Relaxed structures: P21/c Ag2SiS3(001) on Fm-3m HoN(100)

1 cell of Ag2SiS3(001) on 4 of HoN(100), with [010] along [011]; the film is strained by +4.0% and +3.6% in the plane and −4.8% along its normal. The learned potential PET-MAD placed the film on the substrate, for up to three pairs of terminations. DFT then relaxed up to 6 Å on each side of the interface, with the rest of the substrate held and the rest of the film rigid, and the same atoms of each slab alone.

The interface (16 Ag, 40 Ho, 40 N, 24 S and 8 Si atoms), relaxed in r2SCAN+rVV10:
128
Lattice="6.8509 0 0 0 6.8509 0 0 0 60.48" pbc="T T F"
Ho 1.713 1.711 7.827
Ho 5.138 1.711 7.827
Ho 1.713 5.136 7.827
Ho 5.138 5.136 7.827
N 3.421 3.423 7.869
N 6.847 3.423 7.869
N 3.421 6.848 7.869
N 6.847 6.848 7.869
Ho 0.002 0 10.222
Ho 3.428 0 10.222
N 1.709 1.713 10.204
N 5.134 1.713 10.204
Ho 0.002 3.425 10.222
Ho 3.428 3.425 10.222
N 1.709 5.138 10.204
N 5.134 5.138 10.204
N 0 0 12.691
N 3.425 0 12.691
Ho 1.713 1.713 12.691
Ho 5.138 1.713 12.691
N 0 3.425 12.691
N 3.425 3.425 12.691
Ho 1.713 5.138 12.691
Ho 5.138 5.138 12.691
Ho 0 0 15.113
Ho 3.425 0 15.113
N 1.713 1.713 15.113
N 5.138 1.713 15.113
Ho 0 3.425 15.113
Ho 3.425 3.425 15.113
N 1.713 5.138 15.113
N 5.138 5.138 15.113
N 0 0 17.535
N 3.425 0 17.535
Ho 1.713 1.713 17.535
Ho 5.138 1.713 17.535
N 0 3.425 17.535
N 3.425 3.425 17.535
Ho 1.713 5.138 17.535
Ho 5.138 5.138 17.535
Ho 0 0 19.957
Ho 3.425 0 19.957
N 1.713 1.713 19.957
N 5.138 1.713 19.957
Ho 0 3.425 19.957
Ho 3.425 3.425 19.957
N 1.713 5.138 19.957
N 5.138 5.138 19.957
N 0 0 22.38
N 3.425 0 22.38
Ho 1.713 1.713 22.38
Ho 5.138 1.713 22.38
N 0 3.425 22.38
N 3.425 3.425 22.38
Ho 1.713 5.138 22.38
Ho 5.138 5.138 22.38
Ho 0 0 24.802
Ho 3.425 0 24.802
N 1.713 1.713 24.802
N 5.138 1.713 24.802
Ho 0 3.425 24.802
Ho 3.425 3.425 24.802
N 1.713 5.138 24.802
N 5.138 5.138 24.802
N 6.848 0.005 27.225
Ho 1.712 1.714 27.233
Ho 5.141 1.714 27.23
N 3.432 3.424 27.227
Ho 1.712 5.139 27.211
Ho 5.141 5.138 27.23
N 3.428 0.004 27.258
N 6.85 3.423 27.261
N 1.718 1.717 29.541
N 1.714 5.141 29.511
N 5.141 5.143 29.534
N 5.139 1.714 29.563
Ho 0.035 3.454 29.59
Ho 3.412 3.456 29.633
Ho 0.015 6.823 29.641
Ho 3.397 6.827 29.578
Ag 5.085 1.743 31.778
S 0.234 0.335 32.545
S 3.193 3.283 32.602
Ag 2.564 0.944 33.263
S 6.463 3.938 33.974
Si 4.288 4.005 34.233
Si 6.368 6.124 34.196
S 4.186 6.183 34.371
Ag 1.143 2.404 35.536
S 0.452 6.803 35.949
S 3.604 3.076 35.998
Ag 5.471 1.512 36.981
Ag 2.057 5.085 36.991
S 0.174 3.505 37.972
S 3.937 6.577 38.065
Ag 4.603 4.147 38.537
S 0.753 0.318 39.522
Si 0.831 2.49 39.696
Si 2.926 0.426 39.762
S 3.004 2.599 39.931
Ag 6.004 5.614 40.907
S 6.674 3.192 41.392
S 3.587 6.265 41.485
Ag 5.137 1.405 42.476
Ag 1.698 4.688 42.478
S 3.248 2.896 43.546
S 0.159 6.676 43.46
Ag 2.589 0.476 44.023
S 6.44 3.504 45.008
Si 4.272 3.577 45.242
Si 6.332 5.681 45.187
S 4.164 5.753 45.418
Ag 1.156 1.93 46.403
S 0.503 6.359 46.886
S 3.592 2.579 46.967
Ag 5.471 1.004 47.953
Ag 2.057 4.577 47.963
S 0.195 3.018 48.948
S 3.881 6.127 49.051
Ag 4.647 3.728 49.312
Si 0.938 2.146 50.72
S 0.79 6.836 50.655
Si 2.967 0.033 50.792
S 3.118 2.206 50.83
Ag 5.808 5.043 51.686
S 0.088 2.955 52.465
Ag 1.964 4.449 52.581
S 3.71 6.081 52.582

The strained slab of P21/c Ag2SiS3(001) alone (16 Ag, 24 S and 8 Si atoms), relaxed in r2SCAN+rVV10:
48
Lattice="6.8509 0 0 0 6.8509 0 0 0 33.6" pbc="T T F"
S 0.293 0.022 6.7
Ag 5.389 1.646 6.667
S 3.513 3.155 6.806
Ag 2.402 1.049 7.571
S 6.556 3.887 8.449
Si 6.411 6.068 8.495
Si 4.37 3.939 8.558
S 4.228 6.109 8.643
Ag 1.208 2.368 9.939
S 0.476 6.813 10.24
S 3.625 3.062 10.331
Ag 5.49 1.517 11.311
Ag 2.077 5.09 11.32
S 0.194 3.511 12.302
S 3.956 6.583 12.395
Ag 4.623 4.153 12.867
S 0.773 0.323 13.852
Si 0.85 2.495 14.026
Si 2.946 0.432 14.092
S 3.023 2.605 14.26
Ag 6.023 5.62 15.237
S 6.693 3.198 15.722
S 3.607 6.271 15.814
Ag 5.156 1.411 16.806
Ag 1.718 4.694 16.808
S 0.178 6.681 17.789
S 3.267 2.902 17.876
Ag 2.609 0.482 18.353
S 6.46 3.51 19.338
Si 6.352 5.687 19.517
Si 4.292 3.583 19.571
S 4.183 5.759 19.748
Ag 1.176 1.936 20.733
S 0.522 6.365 21.216
S 3.612 2.585 21.297
Ag 5.49 1.01 22.283
Ag 2.077 4.583 22.293
S 0.214 3.024 23.277
S 3.901 6.133 23.381
Ag 4.667 3.734 23.642
Si 0.958 2.152 25.05
S 0.809 6.842 24.984
Si 2.986 0.039 25.121
S 3.138 2.212 25.159
Ag 5.828 5.049 26.015
S 0.107 2.961 26.795
Ag 1.983 4.455 26.911
S 3.73 6.087 26.912

The interface (16 Ag, 40 Ho, 40 N, 24 S and 8 Si atoms), relaxed in r2SCAN+rVV10:
128
Lattice="6.8509 0 0 0 6.8509 0 0 0 60.48" pbc="T T F"
Ho 1.713 1.711 7.825
Ho 5.138 1.711 7.825
Ho 1.713 5.136 7.825
Ho 5.138 5.136 7.825
N 3.421 3.423 7.867
N 6.847 3.423 7.867
N 3.421 6.848 7.867
N 6.847 6.848 7.867
Ho 0.002 0 10.22
Ho 3.428 0 10.22
N 1.709 1.713 10.201
N 5.134 1.713 10.201
Ho 0.002 3.425 10.22
Ho 3.428 3.425 10.22
N 1.709 5.138 10.201
N 5.134 5.138 10.201
N 0 0 12.689
N 3.425 0 12.689
Ho 1.713 1.713 12.689
Ho 5.138 1.713 12.689
N 0 3.425 12.689
N 3.425 3.425 12.689
Ho 1.713 5.138 12.689
Ho 5.138 5.138 12.689
Ho 0 0 15.111
Ho 3.425 0 15.111
N 1.713 1.713 15.111
N 5.138 1.713 15.111
Ho 0 3.425 15.111
Ho 3.425 3.425 15.111
N 1.713 5.138 15.111
N 5.138 5.138 15.111
N 0 0 17.533
N 3.425 0 17.533
Ho 1.713 1.713 17.533
Ho 5.138 1.713 17.533
N 0 3.425 17.533
N 3.425 3.425 17.533
Ho 1.713 5.138 17.533
Ho 5.138 5.138 17.533
Ho 0 0 19.955
Ho 3.425 0 19.955
N 1.713 1.713 19.955
N 5.138 1.713 19.955
Ho 0 3.425 19.955
Ho 3.425 3.425 19.955
N 1.713 5.138 19.955
N 5.138 5.138 19.955
N 0 0 22.377
N 3.425 0 22.377
Ho 1.713 1.713 22.377
Ho 5.138 1.713 22.377
N 0 3.425 22.377
N 3.425 3.425 22.377
Ho 1.713 5.138 22.377
Ho 5.138 5.138 22.377
Ho 0 0 24.799
Ho 3.425 0 24.799
N 1.713 1.713 24.799
N 5.138 1.713 24.799
Ho 0 3.425 24.799
Ho 3.425 3.425 24.799
N 1.713 5.138 24.799
N 5.138 5.138 24.799
N 6.845 0.004 27.224
Ho 1.712 1.71 27.228
Ho 5.137 1.71 27.228
N 3.427 3.42 27.222
Ho 1.711 5.139 27.209
Ho 5.137 5.139 27.232
N 3.428 0.001 27.259
N 6.846 3.423 27.257
N 1.707 1.71 29.532
N 1.707 5.139 29.509
N 5.136 5.136 29.54
N 5.135 1.712 29.562
Ho 3.394 3.438 29.626
Ho 0.025 3.454 29.579
Ho 0.026 6.835 29.643
Ho 3.396 6.817 29.589
Ag 5.113 1.779 31.777
S 3.569 3.709 32.542
S 6.525 6.656 32.585
Ag 5.896 4.318 33.24
S 2.932 0.453 33.969
Si 0.753 0.549 34.215
Si 2.865 2.635 34.193
S 0.683 2.728 34.341
Ag 4.47 5.774 35.528
S 3.781 3.324 35.95
S 0.074 6.466 35.981
Ag 5.38 1.609 36.982
Ag 1.943 4.887 36.973
S 3.497 0.03 37.963
S 0.409 3.101 38.056
Ag 1.075 0.672 38.529
S 4.076 3.693 39.514
Si 4.154 5.865 39.687
Si 6.249 3.802 39.753
S 6.327 5.974 39.922
Ag 2.476 2.138 40.899
S 3.146 6.567 41.384
S 0.06 2.789 41.476
Ag 5.021 1.212 42.469
Ag 1.609 4.781 42.467
S 3.482 3.2 43.451
S 6.571 6.271 43.538
Ag 5.912 3.852 44.015
S 2.912 0.029 44.999
Si 0.745 0.101 45.233
Si 2.804 2.206 45.179
S 0.636 2.277 45.41
Ag 4.479 5.305 46.394
S 3.826 2.884 46.877
S 0.064 5.954 46.958
Ag 1.943 4.38 47.945
Ag 5.38 1.102 47.954
S 0.363 2.664 49.022
S 3.509 6.369 48.96
Ag 1.123 0.277 49.3
S 4.18 3.303 50.671
Si 4.252 5.474 50.722
Si 6.342 3.435 50.776
S 6.416 5.62 50.803
Ag 2.308 1.495 51.715
S 3.424 6.269 52.482
S 0.275 2.662 52.568
Ag 1.803 4.517 52.582

The strained slab of P21/c Ag2SiS3(001) alone (16 Ag, 24 S and 8 Si atoms), relaxed in r2SCAN+rVV10:
48
Lattice="6.8509 0 0 0 6.8509 0 0 0 33.6" pbc="T T F"
Ag 5.199 1.474 6.658
S 3.656 3.326 6.698
S 6.798 6.552 6.79
Ag 5.726 4.44 7.559
S 2.959 0.343 8.457
Si 0.785 0.487 8.548
Si 2.905 2.533 8.493
S 0.731 2.666 8.625
Ag 4.498 5.706 9.942
S 3.785 3.297 10.248
S 0.05 6.442 10.316
Ag 5.367 1.591 11.319
Ag 1.93 4.869 11.31
S 3.484 0.012 12.301
S 0.395 3.083 12.393
Ag 1.062 0.654 12.866
S 4.063 3.675 13.851
Si 4.14 5.847 14.024
Si 6.235 3.784 14.09
S 6.313 5.956 14.259
Ag 2.462 2.12 15.236
S 3.132 6.549 15.721
S 0.046 2.771 15.813
Ag 5.008 1.194 16.806
Ag 1.595 4.763 16.805
S 3.468 3.182 17.788
S 6.557 6.253 17.875
Ag 5.898 3.833 18.352
S 2.899 0.01 19.337
Si 2.791 2.188 19.516
Si 0.731 0.083 19.57
S 0.622 2.259 19.747
Ag 4.466 5.287 20.732
S 3.812 2.866 21.215
S 0.051 5.936 21.296
Ag 5.367 1.083 22.291
Ag 1.93 4.362 22.282
S 3.495 6.351 23.297
S 0.349 2.646 23.359
Ag 1.109 0.259 23.637
S 4.166 3.285 25.008
Si 6.328 3.417 25.113
Si 4.238 5.456 25.06
S 6.402 5.602 25.14
Ag 2.295 1.477 26.052
S 3.41 6.251 26.819
S 0.262 2.644 26.905
Ag 1.789 4.498 26.919
